Relaxed structures: MgHg3Se4

In MgHg3Se4, one Se atom in 16 was replaced by Br, I or Bi. All runs used one cell of 32 atoms, in which the atoms and the lattice relaxed.

Br substituting for Se in MgHg3Se4 (P-43m), 1 in 16, relaxed in r2SCAN (VASP):
{"group": "R3m", "cell": {"a": 17.435, "c": 10.714}, "sites": [["Br", "3a", 0, 0, 0.7593], ["Hg", "9b", 0.0981, 0.1962, 0.6546], ["Hg", "9b", 0.1669, 0.0834, 0.3313], ["Hg", "18c", 0.0008, 0.2496, 0.0059], ["Mg", "3a", 0, 0, 0.9969], ["Mg", "9b", 0.1671, 0.3342, 0.3302], ["Se", "9b", 0.086, 0.172, 0.4108], ["Se", "9b", 0.1608, 0.0804, 0.0807], ["Se", "9b", 0.1674, 0.3348, 0.0902], ["Se", "18c", 0.0852, 0.4122, 0.4192]]}

Br substituting for Se in MgHg3Se4 (P-43m), 1 in 16, relaxed in PBEsol (VASP):
{"group": "R3m", "cell": {"a": 17.327, "c": 10.644}, "sites": [["Br", "3a", 0, 0, 0.7558], ["Hg", "9b", 0.0966, 0.1931, 0.6556], ["Hg", "9b", 0.1672, 0.0836, 0.3313], ["Hg", "18c", 0.0005, 0.2497, 0.0055], ["Mg", "3a", 0, 0, 0.9968], ["Mg", "9b", 0.1669, 0.3338, 0.3305], ["Se", "9b", 0.0852, 0.1704, 0.4115], ["Se", "9b", 0.1618, 0.0809, 0.0811], ["Se", "9b", 0.1673, 0.3345, 0.0885], ["Se", "18c", 0.0848, 0.4127, 0.4198]]}

I substituting for Se in MgHg3Se4 (P-43m), 1 in 16, relaxed in r2SCAN (VASP):
{"group": "R3m", "cell": {"a": 17.484, "c": 10.742}, "sites": [["Hg", "9b", 0.0995, 0.199, 0.6529], ["Hg", "9b", 0.1677, 0.0839, 0.3342], ["Hg", "18c", 0.002, 0.2493, 0.003], ["I", "3a", 0, 0, 0.7527], ["Mg", "3a", 0, 0, 0.0137], ["Mg", "9b", 0.1674, 0.3347, 0.3308], ["Se", "9b", 0.0863, 0.1726, 0.4099], ["Se", "9b", 0.1626, 0.0813, 0.0837], ["Se", "9b", 0.1671, 0.3343, 0.0912], ["Se", "18c", 0.0835, 0.4111, 0.4179]]}

I substituting for Se in MgHg3Se4 (P-43m), 1 in 16, relaxed in PBEsol (VASP):
{"group": "R3m", "cell": {"a": 17.376, "c": 10.668}, "sites": [["Hg", "9b", 0.0976, 0.1951, 0.6537], ["Hg", "9b", 0.1682, 0.0841, 0.3337], ["Hg", "18c", 0.0018, 0.2497, 0.0029], ["I", "3a", 0, 0, 0.7513], ["Mg", "3a", 0, 0, 0.0155], ["Mg", "9b", 0.1672, 0.3344, 0.3313], ["Se", "9b", 0.0855, 0.171, 0.4101], ["Se", "9b", 0.164, 0.082, 0.0836], ["Se", "9b", 0.167, 0.334, 0.0896], ["Se", "18c", 0.0833, 0.4119, 0.4183]]}

Bi substituting for Se in MgHg3Se4 (P-43m), 1 in 16, relaxed in r2SCAN (VASP):
{"group": "R3m", "cell": {"a": 17.378, "c": 10.718}, "sites": [["Bi", "3a", 0, 0, 0.79], ["Hg", "9b", 0.079, 0.158, 0.6553], ["Hg", "9b", 0.1728, 0.0864, 0.3359], ["Hg", "18c", 0.0016, 0.252, 0.9916], ["Mg", "3a", 0, 0, 0.0589], ["Mg", "9b", 0.1672, 0.3343, 0.3351], ["Se", "9b", 0.0034, 0.5017, 0.7595], ["Se", "9b", 0.0855, 0.171, 0.4079], ["Se", "9b", 0.1686, 0.0843, 0.0854], ["Se", "18c", 0.0846, 0.4148, 0.4107]]}

Bi substituting for Se in MgHg3Se4 (P-43m), 1 in 16, relaxed in PBEsol (VASP):
{"group": "R3m", "cell": {"a": 17.308, "c": 10.615}, "sites": [["Bi", "3a", 0, 0, 0.7884], ["Hg", "9b", 0.0803, 0.1605, 0.6583], ["Hg", "9b", 0.1713, 0.0857, 0.3347], ["Hg", "18c", 0.0021, 0.2523, 0.9925], ["Mg", "3a", 0, 0, 0.0601], ["Mg", "9b", 0.1671, 0.3342, 0.3352], ["Se", "9b", 0.0024, 0.5012, 0.7571], ["Se", "9b", 0.0848, 0.1696, 0.4089], ["Se", "9b", 0.1696, 0.0848, 0.0836], ["Se", "18c", 0.0838, 0.4152, 0.4105]]}
